Relaxed structures: Fm-3m NaBr(100) on P63/mmc K3P(0001)

5 cells of NaBr(100) on 3 of K3P(0001), with [001] along [11-20]; the film is strained by −0.5% and −4.2% in the plane and +1.1% along its normal. The learned potential PET-MAD placed the film on the substrate, for up to three pairs of terminations. DFT then relaxed up to 6 Å on each side of the interface, with the rest of the substrate held and the rest of the film rigid, and the same atoms of each slab alone.

The interface (35 Br, 45 K, 35 Na and 15 P atoms), relaxed in r2SCAN+rVV10:
130
Lattice="5.6418 0 0 -2.8209 14.6578 0 0 0 60.48" pbc="T T F"
K 0.009 3.259 7.925
K 2.83 8.145 7.925
K 0.009 13.031 7.925
K 0.009 -0.001 9.668
P 2.817 1.619 9.684
K 2.83 4.884 9.668
P -0.004 6.505 9.684
K 0.009 9.77 9.668
P 2.817 11.391 9.684
K -0.001 3.256 11.377
K 2.82 8.141 11.377
K -0.001 13.027 11.377
K 2.821 1.629 13.007
K 0 6.515 13.007
K 2.821 11.4 13.007
K 0 0 14.69
P 0 3.257 14.69
K 2.821 4.886 14.69
P 2.821 8.143 14.69
K 0 9.772 14.69
P 0 13.029 14.69
K 2.821 1.629 16.374
K 0 6.515 16.374
K 2.821 11.4 16.374
K 0 3.257 17.99
K 2.821 8.143 17.99
K 0 13.029 17.99
K 0 0 19.674
P 2.821 1.629 19.674
K 2.821 4.886 19.674
P 0 6.515 19.674
K 0 9.772 19.674
P 2.821 11.4 19.674
K 0 3.257 21.357
K 2.821 8.143 21.357
K 0 13.029 21.357
K 2.821 1.629 22.974
K 0 6.515 22.974
K 2.821 11.4 22.974
K 0 0 24.657
P 0 3.257 24.657
K 2.821 4.886 24.657
P 2.821 8.143 24.657
K 0 9.772 24.657
P 0 13.029 24.657
K 2.821 1.629 26.341
K 0 6.515 26.341
K 2.821 11.4 26.341
K 2.783 8.077 27.929
K 0.035 3.177 27.967
K 0.002 13.148 27.992
K -0.114 9.716 29.514
P 2.843 1.635 29.668
K 2.934 4.883 29.732
P 0.085 6.496 29.651
P 2.71 11.344 29.707
K 2.815 14.64 30.023
K 2.604 8.21 31.282
K 0.17 3.365 31.35
K 0.021 12.656 31.378
Br -1.073 10.817 34.443
Br 1.439 2.041 34.528
Na 4.239 1.959 34.522
Br 4.443 4.896 34.454
Na -1.028 7.831 34.549
Br 1.777 7.89 34.543
Na 1.759 10.816 34.48
Br 1.538 13.719 34.463
Na 1.629 4.979 34.616
Na -1.294 13.785 34.687
Na 1.556 2.019 37.498
Br 4.378 1.988 37.52
Br 1.62 4.948 37.542
Na 4.44 4.916 37.472
Br -1.146 7.856 37.517
Na 1.675 7.883 37.519
Na -1.156 10.784 37.458
Br 1.663 10.807 37.5
Na 1.591 13.724 37.497
Br -1.228 13.728 37.554
Br 1.62 2 40.493
Na 4.441 2 40.493
Na 1.62 4.931 40.493
Br 4.441 4.931 40.493
Na -1.201 7.863 40.493
Br 1.62 7.863 40.493
Br -1.201 10.794 40.493
Na 1.62 10.794 40.493
Na -1.201 13.726 40.493
Br 1.62 13.726 40.493
Na 1.62 2 43.471
Br 4.441 2 43.471
Br 1.62 4.931 43.471
Na 4.441 4.931 43.471
Br -1.201 7.863 43.471
Na 1.62 7.863 43.471
Na -1.201 10.794 43.471
Br 1.62 10.794 43.471
Br -1.201 13.726 43.471
Na 1.62 13.726 43.471
Br 1.62 2 46.449
Na 4.441 2 46.449
Na 1.62 4.931 46.449
Br 4.441 4.931 46.449
Na -1.201 7.863 46.449
Br 1.62 7.863 46.449
Br -1.201 10.794 46.449
Na 1.62 10.794 46.449
Na -1.201 13.726 46.449
Br 1.62 13.726 46.449
Na 1.63 2.004 49.446
Br 4.448 1.999 49.407
Br 1.627 4.93 49.407
Na 4.451 4.936 49.446
Br -1.194 7.862 49.407
Na 1.63 7.867 49.446
Na -1.191 10.799 49.446
Br 1.627 10.793 49.407
Br -1.194 13.725 49.407
Na 1.63 13.73 49.446
Na 4.447 2 52.328
Na 1.626 4.931 52.328
Na -1.195 7.863 52.328
Na 1.626 10.794 52.328
Na -1.195 13.726 52.328
Br 1.626 1.997 52.475
Br 4.447 4.929 52.475
Br 1.626 7.86 52.475
Br -1.195 10.792 52.475
Br 1.626 13.723 52.475

The strained slab of Fm-3m NaBr(100) alone (35 Br and 35 Na atoms), relaxed in r2SCAN+rVV10:
70
Lattice="5.6418 0 0 -2.8209 14.6578 0 0 0 32" pbc="T T F"
Br 1.625 1.977 6.998
Br 4.445 4.909 7.003
Br 1.624 7.842 6.998
Br -1.197 10.773 7.002
Br 1.625 13.704 7.01
Na 4.447 1.978 7.144
Na -1.199 7.843 7.144
Na 1.622 10.777 7.149
Na 1.623 4.912 7.156
Na -1.195 13.706 7.157
Na 1.623 1.979 10.018
Na 4.442 4.91 10.015
Na 1.62 7.845 10.017
Na -1.201 10.77 10.018
Na 1.622 13.705 10.024
Br 4.443 1.978 10.064
Br 1.621 4.91 10.065
Br -1.201 7.84 10.064
Br 1.62 10.771 10.065
Br -1.199 13.703 10.068
Br 1.618 1.979 13.021
Na 4.438 1.979 13.021
Na 1.618 4.91 13.021
Br 4.438 4.91 13.021
Na -1.203 7.842 13.021
Br 1.618 7.842 13.021
Br -1.203 10.773 13.021
Na 1.618 10.773 13.021
Na -1.203 13.705 13.021
Br 1.618 13.705 13.021
Na 1.618 1.979 15.999
Br 4.438 1.979 15.999
Br 1.618 4.91 15.999
Na 4.438 4.91 15.999
Br -1.203 7.842 15.999
Na 1.618 7.842 15.999
Na -1.203 10.773 15.999
Br 1.618 10.773 15.999
Br -1.203 13.705 15.999
Na 1.618 13.705 15.999
Br 1.618 1.979 18.977
Na 4.438 1.979 18.977
Na 1.618 4.91 18.977
Br 4.438 4.91 18.977
Na -1.203 7.842 18.977
Br 1.618 7.842 18.977
Br -1.203 10.773 18.977
Na 1.618 10.773 18.977
Na -1.203 13.705 18.977
Br 1.618 13.705 18.977
Br 4.446 1.978 21.935
Br 1.625 4.909 21.935
Br -1.196 7.841 21.935
Br 1.625 10.772 21.935
Br -1.196 13.704 21.935
Na 1.627 1.983 21.974
Na 4.448 4.915 21.974
Na 1.628 7.846 21.974
Na -1.193 10.778 21.974
Na 1.627 13.709 21.974
Na 4.444 1.979 24.855
Na 1.624 4.91 24.855
Na -1.197 7.842 24.855
Na 1.624 10.773 24.855
Na -1.197 13.705 24.855
Br 1.624 1.976 25.002
Br 4.445 4.908 25.002
Br 1.624 7.839 25.002
Br -1.197 10.771 25.002
Br 1.624 13.703 25.002
